Relaxed structures: C2/m MgMoO4(010) on Fd-3m C(110)

1 cell of MgMoO4(010) on 8 of C(110), with [001] along [001]; the film is strained by +4.7% and −0.2% in the plane and −2.1% along its normal. The learned potential PET-MAD placed the film on the substrate, for up to three pairs of terminations. DFT then relaxed up to 6 Å on each side of the interface, with the rest of the substrate held and the rest of the film rigid, and the same atoms of each slab alone.

The strained slab of C2/m MgMoO4(010) alone (16 Mg, 16 Mo and 64 O atoms), relaxed in r2SCAN+rVV10:
96
Lattice="0 7.1176 0 -10.0658 -3.5588 0 0 0 33.6" pbc="T T F"
O -3.849 -0.083 6.836
O -3.882 3.012 6.836
Mg -3.864 5.024 7.373
Mo -3.864 1.465 7.742
O -2.377 4.861 8.611
O -5.346 5.188 8.616
O -5.321 1.473 8.733
O -2.403 1.457 8.728
Mo -6.267 -1.967 10.103
O -7.349 -0.52 10.149
O -0.38 3.451 10.149
Mo -1.461 4.897 10.101
Mg -0.99 1.414 10.18
Mg -6.739 1.516 10.181
O -7.074 3.568 10.175
O -0.654 6.48 10.176
O -9.314 -2.287 11.31
O -8.48 1.659 11.31
O -5.248 1.121 11.427
O -2.485 1.81 11.421
O -2.518 4.798 11.474
O -5.214 5.251 11.478
Mg -8.897 -0.314 11.59
Mo -8.898 3.245 12.12
Mo -3.864 1.466 12.414
Mg -3.864 5.026 12.944
O -7.546 -0.62 13.123
O -7.51 3.498 13.144
O -0.182 3.554 13.121
O -0.218 6.552 13.146
O -3.424 -0.092 13.212
O -4.301 3.025 13.21
O -5.307 -1.87 14.535
Mo -6.555 -0.5 14.538
Mg -1.831 -0.238 14.54
O -5.828 1.11 14.539
O -1.9 1.823 14.537
Mg -5.898 3.171 14.534
Mo -1.172 3.434 14.537
O -2.417 4.805 14.537
O -7.481 3.547 15.832
O -0.244 6.505 15.837
O -3.467 -0.07 15.903
O -4.266 3.005 15.9
O -7.536 -0.62 15.969
O -0.191 3.553 15.968
Mg -3.863 5.025 16.147
Mo -3.865 1.468 16.767
Mo -8.894 3.247 16.812
Mg -8.896 -0.312 17.434
O -5.224 -1.785 17.611
O -2.505 4.726 17.615
O -9.293 -2.334 17.679
O -5.278 1.17 17.747
O -8.5 1.711 17.681
O -2.45 1.772 17.743
Mo -6.205 -1.904 19.043
O -7.45 -0.533 19.043
Mg -0.865 1.392 19.041
Mg -6.864 1.542 19.047
O -0.274 3.468 19.041
O -6.933 3.603 19.044
Mo -1.522 4.838 19.045
O -0.795 6.448 19.045
O -5.277 1.167 20.343
O -2.448 1.767 20.339
O -9.299 -2.333 20.407
O -8.5 1.71 20.409
O -5.208 -1.804 20.455
O -2.517 4.736 20.458
Mg -8.897 -0.313 20.644
Mo -8.9 3.247 21.239
Mo -3.861 1.468 21.339
Mg -3.864 5.025 21.983
O -7.548 -0.531 22.115
O -0.187 3.469 22.11
O -3.44 -0.076 22.204
O -4.289 3.011 22.204
O -7.502 3.576 22.212
O -0.235 6.477 22.208
O -5.392 -1.9 23.42
Mg -1.727 -0.244 23.425
O -2.024 1.803 23.444
Mg -6.006 3.175 23.422
O -2.34 4.834 23.426
Mo -6.491 -0.458 23.492
O -5.707 1.129 23.451
Mo -1.24 3.392 23.49
O -7.429 3.236 24.879
O -0.301 6.812 24.876
O -7.41 -0.521 24.98
O -0.319 3.447 24.977
Mo -8.899 3.245 25.857
Mg -8.898 -0.312 26.202
O -8.926 -2.314 26.749
O -8.879 1.686 26.75
